Relaxed structures: R-3m KDyS2(10-14) on F-43m GaAs(110)

2 cells of KDyS2(10-14) on 3 of GaAs(110), with [1-210] along [1-10]; the film is strained by −0.6% and −1.8% in the plane and +0.7% along its normal. The learned potential PET-MAD placed the film on the substrate, for up to three pairs of terminations. DFT then relaxed up to 6 Å on each side of the interface, with the rest of the substrate held and the rest of the film rigid, and the same atoms of each slab alone.

The interface (36 As, 14 Dy, 36 Ga, 14 K and 28 S atoms), relaxed in r2SCAN+rVV10:
128
Lattice="3.9949 0 0 0 16.9491 0 0 0 57.6" pbc="T T F"
As 3.987 1.229 7.279
As 3.987 6.878 7.279
As 3.987 12.528 7.279
Ga 1.99 2.421 7.948
Ga 1.99 8.071 7.948
Ga 1.99 13.72 7.948
Ga 3.994 0.015 9.433
Ga 3.994 5.665 9.433
Ga 3.994 11.314 9.433
As 1.995 4.246 9.533
As 1.995 9.896 9.533
As 1.995 15.546 9.533
As 3.994 1.387 11.498
Ga 1.997 2.811 11.53
As 3.994 7.037 11.498
Ga 1.997 8.46 11.53
As 3.994 12.687 11.498
Ga 1.997 14.11 11.53
Ga 0 0 13.512
As 1.998 4.237 13.512
Ga 0 5.65 13.512
As 1.998 9.887 13.512
Ga 0 11.299 13.512
As 1.998 15.537 13.512
As 0 1.412 15.509
Ga 1.998 2.825 15.509
As 0 7.062 15.509
Ga 1.998 8.475 15.509
As 0 12.712 15.509
Ga 1.998 14.124 15.509
Ga 0 0 17.507
As 1.998 4.237 17.507
Ga 0 5.65 17.507
As 1.998 9.887 17.507
Ga 0 11.299 17.507
As 1.998 15.537 17.507
As 0 1.412 19.504
Ga 1.998 2.825 19.504
As 0 7.062 19.504
Ga 1.998 8.475 19.504
As 0 12.712 19.504
Ga 1.998 14.124 19.504
Ga 0 0 21.502
As 1.998 4.237 21.502
Ga 0 5.65 21.502
As 1.998 9.887 21.502
Ga 0 11.299 21.502
As 1.998 15.537 21.502
As 0 1.412 23.499
Ga 1.998 2.825 23.499
As 0 7.062 23.499
Ga 1.998 8.475 23.499
As 0 12.712 23.499
Ga 1.998 14.124 23.499
As 1.998 4.22 25.447
Ga 0.001 5.582 25.39
As 1.998 9.984 25.448
Ga 0.001 16.911 25.519
Ga 0 11.4 25.612
As 1.998 15.464 25.575
As 0 7.096 27.267
Ga 1.998 8.45 27.293
As 0.001 1.47 27.461
Ga 1.998 2.848 27.454
Ga 1.999 14.144 27.708
As 0.001 12.655 27.819
Ga 3.994 5.397 28.913
Ga 0.002 0.143 29.497
As 1.997 4.206 29.483
As 1.999 9.385 29.477
Ga 0.002 10.723 29.581
As 1.999 15.66 29.644
S 0.002 1.523 31.498
K 2 12.989 31.757
S 0.003 10.655 32.093
Dy 2 16.785 32.349
Dy 2.002 8.703 32.365
K 2.01 4.253 32.501
S 0.005 6.849 32.538
S 0.002 15.031 32.768
S 2.001 0.281 35.051
S 2.002 8.757 35.095
K 0.004 11.201 35.239
Dy 0.004 6.893 35.314
K 0.003 2.591 35.398
Dy 0.003 15.308 35.385
S 2.001 5.006 35.528
S 2.001 13.488 35.599
S 0.004 6.927 38.102
S 0.004 15.401 38.102
K 2.001 0.818 38.3
Dy 2.001 5.055 38.3
K 2.001 9.292 38.3
Dy 2.001 13.53 38.3
S 0.003 3.182 38.501
S 0.003 11.656 38.501
S 2.002 5.088 41.057
S 2.002 13.563 41.057
Dy 0.003 3.217 41.255
K 0.004 7.454 41.255
Dy 0.003 11.691 41.255
K 0.004 15.929 41.255
S 2 1.344 41.456
S 2 9.818 41.456
S 0.004 3.25 44.012
S 0.004 11.725 44.012
Dy 2.001 1.379 44.21
K 2.001 5.616 44.21
Dy 2.001 9.853 44.21
K 2.001 14.09 44.21
S 0.003 7.98 44.411
S 0.003 16.454 44.411
S 2.002 1.396 46.989
S 2.002 9.871 46.989
K 0.005 3.735 47.182
Dy 0.003 8.032 47.182
K 0.005 12.209 47.182
Dy 0.003 16.507 47.182
S 2 6.128 47.267
S 2 14.603 47.267
Dy 2 6.024 49.914
S 0.005 7.932 49.937
Dy 2 14.498 49.914
S 0.005 16.406 49.937
K 2.006 1.875 50.317
S 0.005 4.295 50.309
K 2.006 10.349 50.317
S 0.005 12.77 50.309

The strained slab of R-3m KDyS2(10-14) alone (14 Dy, 14 K and 28 S atoms), relaxed in r2SCAN+rVV10:
56
Lattice="3.9949 0 0 0 16.9491 0 0 0 32" pbc="T T F"
K 2.004 4.541 6.946
K 2.004 13.015 6.942
S 0.005 2.109 6.96
S 0.005 10.583 6.959
S 0.005 6.956 7.335
S 0.005 15.43 7.335
Dy 2.002 0.38 7.367
Dy 2.002 8.854 7.367
S 2.002 0.285 9.993
S 2.002 8.76 9.992
K 0.005 2.682 10.091
Dy 0.005 6.858 10.086
K 0.006 11.158 10.089
Dy 0.005 15.332 10.086
S 2.002 5.027 10.274
S 2.003 13.501 10.274
S 0.005 6.921 12.85
S 0.005 15.395 12.85
K 2.002 0.811 13.048
Dy 2.002 5.049 13.048
K 2.002 9.286 13.048
Dy 2.002 13.524 13.048
S 0.004 3.176 13.249
S 0.004 11.65 13.249
S 2.003 5.082 15.805
S 2.003 13.557 15.805
Dy 0.005 3.211 16.003
K 0.005 7.448 16.003
Dy 0.005 11.685 16.003
K 0.005 15.922 16.003
S 2.001 1.337 16.204
S 2.001 9.812 16.204
S 0.005 3.244 18.759
S 0.005 11.719 18.759
Dy 2.002 1.372 18.957
K 2.002 5.61 18.957
Dy 2.002 9.847 18.957
K 2.002 14.084 18.957
S 0.004 7.974 19.158
S 0.004 16.448 19.158
S 2.003 1.39 21.736
S 2.003 9.865 21.736
K 0.007 3.729 21.93
Dy 0.004 8.026 21.93
K 0.007 12.203 21.93
Dy 0.004 16.5 21.93
S 2.001 6.122 22.014
S 2.001 14.596 22.014
Dy 2.001 6.017 24.661
S 0.007 7.925 24.684
Dy 2.001 14.492 24.661
S 0.007 16.4 24.684
K 2.007 1.868 25.065
S 0.006 4.289 25.056
K 2.007 10.343 25.065
S 0.006 12.763 25.056
